Relaxed crystal structures

TlCoCl3 (P63/mmc), relaxed in r2SCAN+U+rVV10:
{"group": "P6_3/mmc", "cell": {"a": 6.849, "c": 5.864}, "sites": [["Tl", "2c", "1/3", "2/3", 0.25], ["Co", "2a", 0, 0, 0], ["Cl", "6h", 0.8357, 0.6714, 0.25]]}

TlCoCl3 (Pnma), relaxed in r2SCAN+U+rVV10:
{"group": "Pnma", "cell": {"a": 6.842, "b": 9.715, "c": 6.909}, "sites": [["Tl", "4c", 0.0055, 0.25, 0.9994], ["Co", "4b", 0, 0, 0.5], ["Cl", "4c", 0.5044, 0.25, 0.028], ["Cl", "8d", 0.2622, 0.0141, 0.738]]}

LiCoMoCl6 (P321), relaxed in r2SCAN+U+rVV10:
{"group": "P321", "cell": {"a": 6.169, "c": 11.474}, "sites": [["Mo", "2c", 0, 0, 0.1368], ["Co", "2d", "1/3", "2/3", 0.3738], ["Li", "2d", "1/3", "2/3", 0.6374], ["Cl", "3e", 0.3095, 0, 0], ["Cl", "3f", 0.3533, 0, 0.5], ["Cl", "6g", 0.6585, 0.9925, 0.2527]]}

LiCoWCl6 (P321), relaxed in r2SCAN+U+rVV10:
{"group": "P321", "cell": {"a": 6.162, "c": 11.426}, "sites": [["W", "2c", 0, 0, 0.1349], ["Co", "2d", "1/3", "2/3", 0.3728], ["Li", "2d", "1/3", "2/3", 0.6372], ["Cl", "3e", 0.3123, 0, 0], ["Cl", "3f", 0.3535, 0, 0.5], ["Cl", "6g", 0.6603, 0.9933, 0.2519]]}

Rb2CoPdCl6 (P-3m1), relaxed in r2SCAN+U+rVV10:
{"group": "P-3m1", "cell": {"a": 6.971, "c": 11.579}, "sites": [["Rb", "1a", 0, 0, 0], ["Rb", "1b", 0, 0, 0.5], ["Rb", "2d", "1/3", "2/3", 0.2522], ["Pd", "2d", "1/3", "2/3", 0.8794], ["Co", "2d", "1/3", "2/3", 0.6201], ["Cl", "3e", 0.5, 0, 0], ["Cl", "3f", 0.5, 0, 0.5], ["Cl", "6i", 0.8303, 0.1697, 0.2543]]}

CoWCl5 (C2221), relaxed in r2SCAN+U+rVV10:
{"group": "C222_1", "cell": {"a": 19.645, "b": 5.827, "c": 5.889}, "sites": [["W", "4a", 0.9997, 0, 0], ["Co", "4a", 0.2458, 0, 0], ["Cl", "4b", 0, 0.3335, 0.25], ["Cl", "8c", 0.1962, 0.2826, 0.232], ["Cl", "8c", 0.4135, 0.3281, 0.2507]]}

K2NiCoCl6 (P21/m), relaxed in r2SCAN+U+rVV10:
{"group": "P2_1/m", "cell": {"a": 8.549, "b": 3.706, "c": 14.089, "beta": 89.95}, "sites": [["Co", "2e", 0.1624, 0.25, 0.0541], ["Ni", "2e", 0.658, 0.25, 0.4475], ["K", "2e", 0.4332, 0.25, 0.8251], ["K", "2e", 0.9355, 0.25, 0.6728], ["Cl", "2e", 0.2772, 0.25, 0.2061], ["Cl", "2e", 0.7749, 0.25, 0.2981], ["Cl", "2e", 0.1789, 0.25, 0.4967], ["Cl", "2e", 0.6765, 0.25, 0.0045], ["Cl", "2e", 0.0227, 0.25, 0.8998], ["Cl", "2e", 0.5213, 0.25, 0.5974]]}

K2NiCoCl6 (P-3m1), relaxed in r2SCAN+U+rVV10:
{"group": "P-3m1", "cell": {"a": 6.812, "c": 5.851}, "sites": [["K", "2d", "1/3", "2/3", 0.2587], ["Co", "1a", 0, 0, 0], ["Ni", "1b", 0, 0, 0.5], ["Cl", "6i", 0.8366, 0.1634, 0.2537]]}

K2NiCoCl6 (P21/c), relaxed in r2SCAN+U+rVV10:
{"group": "P2_1/c", "cell": {"a": 9.683, "b": 6.772, "c": 6.77, "beta": 90.36}, "sites": [["K", "4e", 0.2455, 0.9923, 0.5346], ["Ni", "2a", 0, 0, 0], ["Co", "2b", 0.5, 0, 0], ["Cl", "4e", 0.0239, 0.7802, 0.2803], ["Cl", "4e", 0.2471, 0.0479, 1.0029], ["Cl", "4e", 0.476, 0.7087, 0.7919]]}

Tl2NiCoCl6 (P21/m), relaxed in r2SCAN+U+rVV10:
{"group": "P2_1/m", "cell": {"a": 8.755, "b": 3.658, "c": 14.477, "beta": 89.73}, "sites": [["Co", "2e", 0.157, 0.25, 0.0547], ["Ni", "2e", 0.6543, 0.25, 0.4477], ["Tl", "2e", 0.4387, 0.25, 0.826], ["Tl", "2e", 0.9412, 0.25, 0.6721], ["Cl", "2e", 0.272, 0.25, 0.2034], ["Cl", "2e", 0.7687, 0.25, 0.3009], ["Cl", "2e", 0.1849, 0.25, 0.5], ["Cl", "2e", 0.6793, 0.25, -0.0014], ["Cl", "2e", 0.0238, 0.25, 0.9028], ["Cl", "2e", 0.5221, 0.25, 0.5955]]}

Tl2NiCoCl6 (P2/m), relaxed in r2SCAN+U+rVV10:
{"group": "P2/m", "cell": {"a": 5.886, "b": 6.815, "c": 11.791, "beta": 93.86}, "sites": [["Tl", "2m", 0.2495, 0, 0.667], ["Tl", "2n", 0.2469, 0.5, 0.1647], ["Ni", "1a", 0, 0, 0], ["Ni", "1d", 0.5, 0, 0], ["Co", "1f", 0, 0.5, 0.5], ["Co", "1h", 0.5, 0.5, 0.5], ["Cl", "2m", 0.2737, 0, 0.1614], ["Cl", "2n", 0.2743, 0.5, 0.6651], ["Cl", "4o", 0.238, 0.2528, 0.4186], ["Cl", "4o", 0.2381, 0.2418, 0.9192]]}
